Relaxed structures: amorphous SiO2/HfO2 with an oxide layer of 50% Ga and 50% P

Each slab has the added oxide between SiO2 below and HfO2 above. Learned potentials melted, quenched and relaxed it. DFT then relaxed only its middle, for up to 12 steps.

A slab (Ga4Hf24O112P4Si24), relaxed in r2SCAN:
168
Lattice="10.5 0 0 0 10.5 0 0 0 29" pbc="T T F"
O 3.919 6.022 5.149
O 6.755 5.609 5.159
O 9.316 6.219 5.166
O 10.026 8.776 5.165
O 8.464 3.611 5.333
O 1.366 6.71 5.332
O 8.96 0.891 5.548
Si 8.218 5.173 5.732
Si 10.4 7.28 5.733
O 2.693 2.35 5.846
Si 5.292 5.45 5.832
O 5.055 3.831 5.9
O 0.951 0.298 6.013
Si 9.948 10.167 6.016
Si 2.692 6.386 6.183
Si 8.991 2.382 6.252
O 4.995 1.237 6.54
Si 4.161 2.634 6.518
O 0.071 2.704 6.525
Si 1.38 1.749 6.611
O 3.12 7.67 7.077
O 5.401 6.365 7.199
O 5.299 9.043 7.152
O 2.547 5.173 7.276
O 8.339 5.241 7.351
O 10.437 7.407 7.364
O 9.418 9.768 7.514
O 8.08 2.36 7.606
Si 5.199 0.071 7.666
Si 4.609 7.704 7.734
O 3.86 3.095 8.04
O 1.715 1.569 8.175
O 6.625 0.3 8.374
Si 9.597 8.398 8.364
O 3.906 0.121 8.645
Si 3.162 4.442 8.604
O 8.208 7.57 8.633
Si 8.342 5.941 8.792
Si 7.473 1.562 8.881
Si 2.605 0.754 9.331
O 4.178 5.495 9.252
O 4.637 7.862 9.382
O 2.149 7.447 9.568
O 6.539 2.637 9.69
O 7.347 5.117 9.711
O 9.755 5.985 9.694
O 10.294 8.879 9.668
O 8.6 1.016 9.915
O 2.193 4.223 9.962
Si 3.59 6.798 10.031
O 1.93 10.014 10.18
Si 1.234 8.57 10.291
O 3.145 1.681 10.527
Si 7.122 3.828 10.641
Si 10.161 6.455 11.2
Si 8.903 1.569 11.41
O 8.389 3.12 11.393
Si 2.128 4.963 11.451
O 3.187 6.208 11.5
O 0.629 7.757 11.581
O 0.562 5.235 11.72
O 10.454 1.521 11.761
O 6.216 4.431 11.812
O 5.13 0.426 12.038
Si 3.848 1.405 11.967
O 8.76 6.683 11.995
O 4.29 2.924 12.368
O 8.144 0.532 12.526
O 2.717 0.895 12.996
O 2.347 4.325 13.017
Si 5.576 3.627 13.05
O 6.827 7.765 13.084
Ga 1.046 1.425 13.174
P 8.113 7.195 13.312
Ga 6.227 0.751 13.46
O 6.486 2.492 13.683
Ga 9.079 10.127 13.838
O 9.169 8.282 13.902
O 5.184 4.746 14.127
O 0.335 0.029 14.2
O 8.384 6.085 14.341
O 0.857 2.844 14.36
P 1.754 4.07 14.424
O 5.133 0.2 14.919
O 0.99 5.255 15.037
O 7.889 0.185 15.149
O 3.023 3.747 15.269
Si 4.348 4.809 15.495
O 0.976 7.95 15.508
Ga 1.327 9.728 15.53
O 3.693 6.26 15.645
Hf 9.67 6.978 15.693
O 3.133 9.883 16.23
P 4.668 10.227 16.271
P 8.061 1.039 16.449
O 9.46 1.559 16.545
O 7.018 2.134 16.485
Hf 2.042 6.336 16.709
O 8.275 7.821 16.678
O 5.191 4.316 16.755
O 5.425 9.002 16.796
O 0.669 10.314 17.154
O 4.848 0.801 17.399
O 0.045 6.631 17.501
O 7.723 0.078 17.647
O 2.419 4.734 17.706
O 10.439 3.675 17.847
Hf 6.024 3.061 18.004
Hf 6.982 8.431 18.031
Hf 0.398 1.804 18.125
O 2.747 7.627 18.06
Hf 2.007 9.507 18.459
O 2.411 0.932 18.721
O 7.556 3.9 18.717
O 5.888 6.967 18.738
O 4.187 2.846 19.142
O 9.275 1.765 19.306
O 8.625 8.86 19.32
Hf 10.038 7.261 19.411
Hf 4.43 0.758 19.457
Hf 2.593 4.099 19.51
Hf 9.401 4.131 19.458
Hf 4.187 7.388 19.53
Hf 8.042 0.288 19.73
O 6.366 1.691 19.749
O 8.643 5.982 19.675
O 3.647 9.389 19.675
O 6.221 9.599 19.794
O 1.09 2.671 19.94
O 0.792 8.993 19.886
O 0.761 5.612 19.967
O 3.554 5.69 20.117
O 4.784 0.49 21.569
O 10.034 0.496 21.567
O 4.788 3.991 21.57
O 10.038 3.997 21.568
O 4.79 7.496 21.572
O 10.041 7.489 21.57
O 2.059 0.49 21.763
O 7.309 0.492 21.766
O 2.063 3.991 21.765
O 7.313 3.992 21.764
O 2.068 7.49 21.763
O 7.315 7.489 21.765
Hf 0.948 9.239 22.05
Hf 0.945 2.241 22.05
Hf 6.195 2.242 22.053
Hf 0.947 5.742 22.053
Hf 6.199 5.741 22.054
Hf 6.196 9.24 22.054
Hf 3.53 0.489 23.152
Hf 8.78 0.491 23.151
Hf 3.53 3.988 23.153
Hf 8.782 3.991 23.153
Hf 3.534 7.49 23.155
Hf 8.784 7.49 23.153
O 4.822 2.24 23.522
O 10.072 2.244 23.519
O 4.825 5.738 23.523
O 10.076 5.741 23.525
O 4.825 9.242 23.527
O 10.074 9.243 23.518
O 2.381 2.238 23.579
O 7.632 2.243 23.58
O 2.384 5.741 23.583
O 7.635 5.74 23.582
O 2.383 9.239 23.579
O 7.634 9.239 23.58

A slab (Ga4Hf24O112P4Si24), relaxed in r2SCAN:
168
Lattice="10.5 0 0 0 10.5 0 0 0 30" pbc="T T F"
O 10.09 9.16 5.444
O 9.346 1.275 5.528
O 10.116 6.56 5.513
O 9.196 4.045 5.66
O 2.081 8.043 5.753
Si 0.441 7.893 6.025
O 7.469 5.895 6.194
Si 9.2 10.285 6.22
Si 9.087 5.543 6.305
O 4.703 9.292 6.344
O 7.614 9.796 6.316
Si 9.341 2.633 6.449
O 5.853 1.203 6.51
O 4.55 5.86 6.5
Si 3.198 8.731 6.825
Si 6.062 10.117 6.855
O 5.995 3.833 6.971
Si 6.083 5.442 6.967
O 8.076 2.392 7.428
O 0.166 2.857 7.351
O 2.293 9.936 7.42
Si 6.465 2.39 7.453
O 10.027 10.475 7.625
Si 3.392 6.002 7.702
O 0.282 7.858 7.667
O 1.754 5.787 7.768
O 9.614 5.577 7.881
O 3.493 7.612 7.978
Si 1.002 10.329 8.319
O 6.267 6.156 8.41
Si 0.398 6.431 8.477
O 6.15 9.936 8.472
O 3.85 4.76 8.671
O 1.461 1.271 8.901
Si 0.568 2.601 8.893
O 6.029 2.026 8.971
O 1.496 3.752 9.531
Si 6.265 0.553 9.648
O 0.786 9.454 9.643
O 9.715 2.401 9.742
Si 3.013 4.164 9.926
Si 6.385 6.095 9.998
O 0.38 6.59 10.114
O 7.765 0.512 10.288
O 6.417 4.522 10.465
O 7.788 6.679 10.563
O 5.079 0.219 10.694
O 3.739 2.962 10.728
O 5.258 7.073 10.717
Si 8.957 1.492 10.844
O 2.991 5.45 10.88
Si 0.868 9.941 11.177
O 2.418 10.393 11.424
O 10.164 0.542 11.486
O 8.138 2.619 11.706
Si 0.376 7.007 11.744
Si 3.965 0.028 11.848
Si 7.016 3.798 11.826
O 0.711 8.566 11.985
Si 7.917 6.548 12.19
Si 4.148 2.896 12.32
Si 5.161 7.555 12.287
O 5.711 3.198 12.546
Si 2.904 5.546 12.488
O 9.444 6.872 12.489
O 4.494 9.103 12.616
O 7.642 5.023 12.678
O 1.4 6.122 12.662
O 3.954 1.351 12.784
O 6.709 7.484 12.808
O 4.068 6.572 12.974
O 3.222 4.038 13.057
O 2.364 8.573 14.736
Ga 4.124 9.103 14.787
O 5.239 7.824 15.23
O 4.428 0.216 15.357
O 5.897 2.418 15.563
O 0.32 7.693 15.841
O 8.292 8.343 15.763
O 8.241 1.171 15.87
P 1.788 7.957 16.017
O 2.426 6.49 16.145
O 9.778 4.857 16.163
P 7.092 2 16.405
Ga 6.555 7.869 16.406
O 4.397 5.117 16.476
O 0.207 0.22 16.596
O 2.325 1.676 16.63
Hf 9.251 6.623 16.745
Hf 4.349 1.449 16.836
O 7.176 6.138 16.767
Hf 8.872 9.853 16.948
O 7.6 3.358 17.025
O 2.176 8.752 17.244
Ga 6.049 4.661 17.259
P 3.41 5.954 17.273
P 1.061 1.229 17.373
O 6.448 1.095 17.487
Ga 9.46 3.8 17.63
O 0.223 2.451 17.736
O 6.942 9.088 17.803
O 4.966 3.101 18.049
O 4.081 7.139 17.953
O 9.543 8.322 18.163
O 4.331 0.041 18.326
O 2.538 5.187 18.286
O 9.471 5.642 18.536
O 1.553 0.522 18.666
O 8.672 0.203 18.913
O 5.81 5.257 19
Hf 3.273 8.839 19.085
Hf 6.193 10.352 19.212
O 8.765 3.321 19.445
O 2.072 7.468 19.937
O 5.161 8.398 19.858
Hf 5.251 3.327 20
Hf 8.966 8.82 20.037
O 6.547 1.76 20.103
Hf 8.812 5.18 20.326
Hf 2.051 5.621 20.279
O 7.776 7.052 20.302
Hf 8.831 1.542 20.449
O 3.477 2.484 20.382
Hf 2.031 1.19 20.535
Hf 5.788 6.558 20.459
O 0.195 1.954 20.72
O 3.912 5.081 20.836
O 7.367 9.811 20.847
O 3.191 9.996 20.759
O 0.233 4.92 20.881
O 10.446 9.693 20.901
O 6.939 4.585 20.986
O 1.886 0.733 22.529
O 5.397 0.728 22.533
O 8.897 0.733 22.53
O 1.881 5.981 22.526
O 5.397 5.978 22.528
O 8.885 5.983 22.529
O 1.886 3.457 22.719
O 5.389 3.452 22.717
O 8.887 3.456 22.721
O 1.892 8.707 22.715
O 5.394 8.705 22.721
O 8.893 8.706 22.726
Hf 0.136 4.575 23.01
Hf 3.638 4.571 23.007
Hf 7.138 4.575 23.012
Hf 0.142 9.828 23.013
Hf 3.643 9.823 23.012
Hf 7.145 9.823 23.015
Hf 1.887 1.99 24.111
Hf 5.39 1.99 24.112
Hf 8.889 1.99 24.112
Hf 1.889 7.241 24.106
Hf 5.391 7.237 24.109
Hf 8.891 7.238 24.113
O 0.142 0.699 24.486
O 3.639 0.699 24.48
O 7.146 0.7 24.484
O 0.137 3.142 24.539
O 3.638 3.139 24.537
O 7.135 3.141 24.541
O 0.136 5.949 24.481
O 3.639 5.948 24.471
O 7.14 5.948 24.485
O 0.145 8.391 24.539
O 3.639 8.388 24.537
O 7.139 8.39 24.543

A slab (Ga4Hf24O112P4Si24), relaxed in r2SCAN:
168
Lattice="10.5 0 0 0 10.5 0 0 0 29" pbc="T T F"
O 8.869 8.301 5.071
O 10.175 5.834 5.192
O 0.759 0.532 5.329
O 6.502 7.397 5.318
O 6.655 10.052 5.321
O 0.396 3.266 5.374
O 6.299 2.237 5.458
O 8.28 4 5.473
O 0.887 8.255 5.633
Si 7.415 8.677 5.715
Si 10.03 7.358 5.759
Si 9.808 4.388 5.867
O 5.803 4.938 5.87
Si 6.811 3.659 6.064
Si 0.844 1.93 6.179
Si 6.358 0.833 6.302
Si 0.954 9.727 6.314
Si 6.037 6.415 6.513
O 2.39 1.992 6.742
O 4.859 0.7 7.018
O 2.43 9.941 6.982
O 7.738 0.859 7.201
O 4.779 7.23 7.155
O 9.678 7.114 7.322
O 10.159 9.803 7.336
O 10.222 1.77 7.379
O 7.6 8.695 7.358
Si 3.263 0.778 7.453
O 9.866 4.404 7.482
O 6.827 3.411 7.661
O 7.197 6.24 7.672
Si 9.21 0.554 7.848
Si 8.287 7.394 8.09
O 2.878 5.903 8.223
O 4.265 3.652 8.48
Si 3.914 7.117 8.498
O 1.612 3.702 8.769
Si 0.172 4.47 8.864
O 3.129 1.004 9.026
Si 5.849 3.496 8.961
Si 2.996 4.478 8.986
O 2.851 8.138 9.172
O 8.995 0.599 9.448
O 0.43 5.892 9.535
O 5.14 6.939 9.637
O 7.934 7.228 9.674
O 9.724 3.542 9.791
O 6.456 4.726 9.833
O 5.874 2.159 9.874
Ga 1.401 7.353 10.024
Si 6.571 6.334 10.128
O 3.319 4.829 10.539
Si 2.929 0.839 10.604
O 0.124 8.442 10.652
O 1.617 0.006 10.916
Si 8.487 0.688 10.973
O 6.98 0.169 11.155
O 4.36 0.321 11.163
Si 5.713 1.208 11.2
Si 9.485 3.435 11.345
O 2.686 2.259 11.374
O 8.303 2.297 11.573
Si 0.454 9.644 11.657
O 6.803 6.339 11.752
O 2.119 6.792 11.802
O 9.586 0 11.893
O 9.04 4.852 11.937
Si 2.918 5.385 11.971
O 0.179 2.718 12.116
Si 1.713 2.792 12.534
O 5.736 2.074 12.566
Si 7.89 5.68 12.727
O 2.022 4.336 12.793
O 4.218 5.599 12.923
O 1.017 9.262 13.11
Ga 7.199 2.715 13.343
Ga 1.82 7.734 13.48
O 8.592 6.918 13.554
O 7.31 4.523 13.759
O 1.795 1.921 13.915
O 3.607 7.759 14.002
O 0.524 6.631 14.223
P 4.17 6.341 14.32
O 8.256 1.695 14.462
P 9.623 6.857 14.772
O 5.559 6.233 14.865
O 3.938 2.705 15.032
O 3.102 5.702 15.214
P 2.542 2.082 15.263
O 9.132 5.639 15.556
O 9.51 8.136 15.582
O 6.546 0.3 15.798
O 2.937 0.686 15.819
P 7.565 1.5 15.84
O 6.515 2.699 15.872
Hf 7.166 5.313 16.029
Hf 4.857 1.37 16.348
O 1.768 2.905 16.265
O 7.03 7.034 16.832
O 1.578 8.066 16.809
Ga 2.846 6.595 16.866
O 8.471 1.388 17.02
O 4.202 8.022 17.016
Hf 10.092 8.758 17.487
O 7.747 4.377 17.604
O 1.507 5.381 17.645
O 4.188 5.278 17.68
Hf 6.167 8.535 17.728
O 4.744 10.346 17.814
O 8.101 9.414 17.927
O 4.335 2.388 17.977
Hf 2.719 3.788 17.976
O 0.948 10.226 17.953
Hf 2.815 9.106 18.111
O 10.219 7.439 18.826
O 1.849 2.545 19.156
O 2.7 7.438 19.233
Hf 8.09 0.507 19.275
O 6.692 2.079 19.336
O 5.735 7.594 19.308
O 9.438 2.09 19.392
Hf 8.053 3.753 19.385
Hf 0.754 1.014 19.53
Hf 4.845 1.038 19.53
Hf 4.664 5.985 19.514
Hf 0.926 6.053 19.472
O 2.888 10.419 19.803
O 9.821 4.782 19.919
O 2.828 4.851 19.922
O 6.268 10.147 19.902
O 6.243 4.746 19.957
O 9.759 10.072 19.968
O 1.031 0.813 21.584
O 4.534 0.808 21.584
O 8.039 0.812 21.588
O 1.034 6.064 21.596
O 4.537 6.059 21.593
O 8.042 6.061 21.592
O 1.038 3.536 21.792
O 4.534 3.532 21.782
O 8.039 3.535 21.787
O 1.038 8.783 21.784
O 4.539 8.781 21.778
O 8.043 8.784 21.782
Hf 6.287 4.649 22.073
Hf 2.787 4.65 22.08
Hf 9.789 4.653 22.081
Hf 2.789 9.898 22.064
Hf 6.29 9.899 22.067
Hf 9.79 9.903 22.07
Hf 1.036 2.061 23.174
Hf 4.535 2.061 23.169
Hf 8.037 2.063 23.174
Hf 1.039 7.317 23.179
Hf 4.54 7.315 23.174
Hf 8.041 7.315 23.175
O 2.784 0.768 23.535
O 6.286 0.768 23.54
O 9.787 0.77 23.545
O 6.292 6.019 23.545
O 2.788 3.209 23.607
O 6.283 3.21 23.597
O 9.786 3.212 23.606
O 2.789 6.022 23.55
O 9.788 6.023 23.554
O 2.792 8.464 23.597
O 6.29 8.461 23.596
O 9.79 8.466 23.602

A slab (Ga4Hf24O112P4Si24), relaxed in r2SCAN:
168
Lattice="10.5 0 0 0 10.5 0 0 0 29" pbc="T T F"
O 4.819 0.511 5.089
O 5.513 8.206 5.241
O 2.461 5.691 5.253
O 10.147 10.12 5.329
O 2.208 0.648 5.417
O 3.628 3.132 5.443
O 5.112 5.533 5.43
O 7.657 6.452 5.394
O 1.726 8.403 5.356
O 7.354 10.024 5.357
O 10.402 6.494 5.623
Si 5.764 9.775 5.685
Si 3.611 1.467 5.766
Si 6.106 6.777 5.833
Si 1.202 9.896 5.836
Si 3.704 4.766 5.856
Si 1.471 6.856 5.891
Si 8.765 9.824 6.174
Si 8.962 6.721 6.365
O 8.879 8.307 6.77
O 5.441 9.821 7.292
O 8.666 0.412 7.364
O 3.866 1.414 7.366
O 6.324 6.992 7.439
O 1.096 9.805 7.44
O 8.414 3.063 7.511
O 3.632 4.993 7.476
O 1.766 6.825 7.5
O 8.94 5.704 7.645
Si 5.03 0.634 8.183
O 6.371 1.542 8.233
Si 7.987 1.631 8.16
Si 3.048 6.274 8.321
Si 8.961 4.293 8.441
O 4.09 7.516 8.519
O 0.04 3.918 8.802
O 0.819 1.324 8.942
Si 5.677 7.368 8.892
Si 0.873 10.201 8.959
O 8.886 1.74 9.53
O 6.299 8.752 9.483
Si 10.395 2.464 9.572
O 10.149 9.373 9.624
O 4.569 0.367 9.691
O 2.615 5.868 9.828
O 2.179 9.897 9.845
O 8.236 4.323 9.87
O 5.887 6.299 10.123
Si 3.244 0.342 10.605
O 2.809 1.841 11.004
Si 6.722 9.164 10.991
O 0.177 2.846 11.096
Si 9.666 8.999 11.143
O 7.062 0.24 11.246
O 8.143 8.416 11.24
Si 2.912 5.959 11.423
Si 8.164 3.986 11.477
Si 5.789 5.599 11.631
O 6.591 4.216 11.722
O 4.242 5.147 11.813
O 0.084 7.86 11.794
O 3.192 7.489 11.941
O 9.624 10.493 11.873
O 8.336 2.459 12.041
O 5.539 8.755 12.003
O 3.411 10.131 12.031
Ga 1.418 2.084 12.05
Si 8.261 0.873 12.155
O 9.109 5.034 12.235
O 1.662 5.293 12.205
Ga 0.021 6.123 12.287
Si 4.01 8.732 12.539
O 6.32 6.496 12.851
O 0.848 1.606 13.665
O 7.972 0.582 13.76
O 5.555 0.325 14.135
O 0.322 6.146 14.194
O 3.867 8.897 14.162
Ga 6.855 7.089 14.435
O 3.013 0.94 14.643
O 7.156 8.906 14.663
P 6.962 10.429 14.728
Si 4.18 10.313 14.916
P 1.68 1.677 14.975
Ga 1.592 4.913 15.02
O 2.076 3.166 15.128
O 8.401 6.194 15.068
O 3.098 5.899 15.232
P 9.861 6.237 15.473
O 5.451 6.805 15.601
O 7.087 0.54 16.093
O 0.927 1.035 16.095
O 10.452 4.876 16.083
P 4.316 5.955 16.182
O 10.284 7.488 16.192
O 4.77 4.535 16.521
O 4.503 10.273 16.456
O 3.928 6.699 17.49
Hf 5.791 0.59 17.867
O 6.877 2.475 17.964
O 9.583 2.458 17.995
O 6.848 9.26 18.037
O 1.544 9.373 18.043
O 9.57 9.591 17.991
O 1.55 2.695 18.063
O 1.369 5.982 18.073
O 9.316 5.958 18.07
Hf 0.312 0.753 18.198
Hf 0.076 4.271 18.34
O 6.423 5.954 18.288
Hf 0.086 7.763 18.263
Hf 5.577 3.959 18.351
O 4.431 2.094 18.513
Hf 5.474 7.844 18.555
O 4.535 9.796 18.932
O 3.931 4.416 19.442
Hf 2.791 2.638 19.537
Hf 2.694 6.015 19.546
Hf 8.198 2.404 19.557
Hf 8.017 5.961 19.59
Hf 2.752 9.344 19.603
Hf 8.206 9.535 19.565
O 9.437 0.743 19.833
O 9.221 4.208 19.845
O 3.942 7.582 19.849
O 9.21 7.748 19.773
O 6.818 0.701 19.899
O 1.759 0.751 19.882
O 1.399 7.71 20.029
O 6.718 4.116 20.055
O 1.431 4.277 20.053
O 6.722 7.744 20.115
O 2.635 2.466 21.697
O 7.887 2.466 21.715
O 2.63 5.964 21.696
O 7.883 5.97 21.714
O 2.636 9.479 21.698
O 7.891 9.476 21.715
O 0.105 2.466 21.901
O 5.362 2.468 21.907
O 0.102 5.965 21.898
O 5.357 5.97 21.901
O 0.108 9.468 21.903
O 5.362 9.471 21.906
Hf 1.222 0.718 22.183
Hf 6.477 0.719 22.2
Hf 1.219 4.216 22.18
Hf 6.473 4.219 22.197
Hf 1.217 7.717 22.179
Hf 6.472 7.719 22.198
Hf 3.882 2.467 23.288
Hf 9.139 2.464 23.297
Hf 3.881 5.967 23.285
Hf 9.137 5.964 23.297
Hf 3.885 9.471 23.286
Hf 9.142 9.466 23.298
O 2.588 7.72 23.648
O 2.591 0.723 23.658
O 5.031 0.718 23.72
O 7.845 0.718 23.676
O 10.289 0.715 23.718
O 2.588 4.219 23.654
O 5.027 4.221 23.715
O 7.841 4.217 23.671
O 10.284 4.215 23.715
O 5.027 7.718 23.716
O 7.842 7.719 23.671
O 10.284 7.712 23.713

A slab (Ga4Hf24O112P4Si24), relaxed in r2SCAN:
168
Lattice="10.5 0 0 0 10.5 0 0 0 29" pbc="T T F"
O 3.032 5.545 5.008
O 1.016 7.548 5.042
O 3.666 2.724 5.084
O 10.329 9.98 5.233
O 8.821 7.913 5.309
O 6.169 8.656 5.433
O 4.324 0.111 5.469
O 1.853 0.997 5.615
O 9.912 2.078 5.729
O 6.963 6.157 5.673
Si 2.386 6.914 5.689
O 3.54 8.05 5.67
Si 10.304 8.427 5.711
Si 3.625 4.202 5.774
Si 3.38 1.358 5.936
Si 7.364 7.682 5.976
Si 4.714 9.126 6.014
Si 0.332 0.782 6.051
O 5.187 4.408 6.141
O 7.902 3.769 6.161
O 10.488 4.592 6.453
Si 6.7 4.818 6.518
Si 9.413 3.357 6.596
O 2.556 3.998 6.997
O 1.871 6.428 7.173
O 10.494 8.426 7.341
Si 1.29 4.928 7.409
O 3.558 1.579 7.543
O 7.48 7.823 7.576
O 4.841 9.188 7.615
O 0.295 0.471 7.655
O 6.757 5.049 8.13
O 9.469 2.91 8.157
Si 10.331 9.633 8.43
O 4.723 3.605 8.757
O 5.459 0.976 8.947
Si 4.258 2.064 8.92
O 1.025 4.878 9.021
Si 5.204 9.904 9.002
Si 7.69 8.362 9.083
O 8.917 9.429 9.14
Si 6.135 4.176 9.313
O 0.985 9.184 9.476
O 7.203 2.994 9.574
Si 8.795 3.255 9.589
O 6.516 9.301 9.614
O 9.135 4.819 9.944
O 7.629 7.129 10.103
O 4.008 9.516 10.079
O 3.603 1.948 10.399
Si 0.157 5.251 10.371
O 5.991 5.066 10.613
O 0.272 6.858 10.729
O 9.418 2.337 10.752
O 5.034 7.348 10.753
Si 1.023 8.312 10.831
Si 6.477 6.528 11.092
O 2.585 7.781 11.062
P 3.99 8.379 11.143
O 0.484 4.228 11.624
O 0.655 9.485 11.891
Si 3.886 1.575 11.973
Si 9.994 2.985 12.141
O 5.234 0.699 12.249
O 2.588 0.729 12.407
O 4.215 8.903 12.532
O 6.96 6.493 12.568
Si 1.092 0.28 12.784
O 0.222 1.666 12.807
O 3.96 2.924 12.873
O 8.815 3.657 13.032
O 3.992 5.419 12.957
O 6.155 3.95 13.3
Si 5.397 9.913 13.289
O 6.745 9.066 13.362
P 4.623 4.176 13.56
O 9.901 8.107 13.947
Si 7.609 4.024 14.111
Ga 6.738 7.336 14.163
O 1.875 7.585 14.309
O 1.151 10.076 14.274
O 4.964 7.284 14.712
P 0.635 8.44 14.655
O 4.792 10.241 14.714
O 7.734 5.53 14.837
O 4.34 4.281 15.046
Hf 3.248 6.172 15.027
O 7.627 2.928 15.258
O 1.689 4.874 15.526
O 9.9 0.885 16.105
O 0.581 8.788 16.153
Hf 4.68 8.836 16.158
O 9.993 3.9 16.282
Hf 1.274 0.416 16.357
O 1.592 2.491 16.435
Ga 8.807 2.23 16.462
Ga 8.679 5.44 16.5
P 1.064 3.932 16.557
O 6.513 8.212 16.625
O 3.355 7.274 16.678
O 2.979 9.866 16.737
O 9.421 7.001 16.791
O 1.276 4.499 17.947
O 7.813 4.737 17.933
O 7.904 2.047 18.01
O 4.976 4.059 18.148
Hf 9.843 8.46 18.064
O 8.242 9.786 18.174
O 0.928 10.047 18.173
O 4.763 9.241 18.32
Hf 2.636 8.416 18.436
Ga 6.497 3.154 18.544
Hf 6.707 8.372 18.639
O 0.886 7.408 18.889
O 8.516 7.433 19.228
O 3.212 6.659 19.276
O 2.896 1.366 19.462
O 6.126 6.651 19.458
O 6.119 1.548 19.559
Hf 4.63 5.249 19.647
Hf 8.222 0.635 19.668
O 9.93 1.738 19.734
Hf 1.335 5.532 19.701
Hf 8.075 5.579 19.748
Hf 4.545 0.344 19.765
Hf 1.018 0.646 19.889
O 9.944 4.838 20.133
O 6.539 4.216 20.247
O 2.855 9.415 20.194
O 6.496 9.619 20.242
O 9.918 9.683 20.219
O 2.859 4.336 20.283
O 1.162 0.274 21.87
O 4.669 0.276 21.865
O 8.172 0.27 21.874
O 1.158 5.521 21.87
O 4.668 5.521 21.866
O 8.164 5.52 21.87
O 4.67 8.251 22.05
O 1.162 2.997 22.059
O 4.665 2.999 22.059
O 8.163 2.992 22.059
O 1.167 8.249 22.061
O 8.172 8.246 22.061
Hf 2.919 9.368 22.348
Hf 6.423 9.368 22.348
Hf 2.913 4.117 22.352
Hf 6.416 4.117 22.353
Hf 9.912 4.115 22.352
Hf 9.919 9.369 22.359
Hf 4.666 1.533 23.448
Hf 4.666 6.786 23.443
Hf 1.165 1.532 23.451
Hf 8.165 1.532 23.454
Hf 1.163 6.783 23.451
Hf 8.165 6.781 23.452
O 2.921 0.244 23.816
O 6.417 0.245 23.817
O 9.92 0.243 23.831
O 2.914 5.496 23.816
O 6.417 5.495 23.822
O 9.914 5.492 23.822
O 2.914 2.685 23.879
O 6.414 2.686 23.883
O 9.913 2.684 23.879
O 2.92 7.935 23.873
O 6.414 7.936 23.874
O 9.916 7.933 23.887
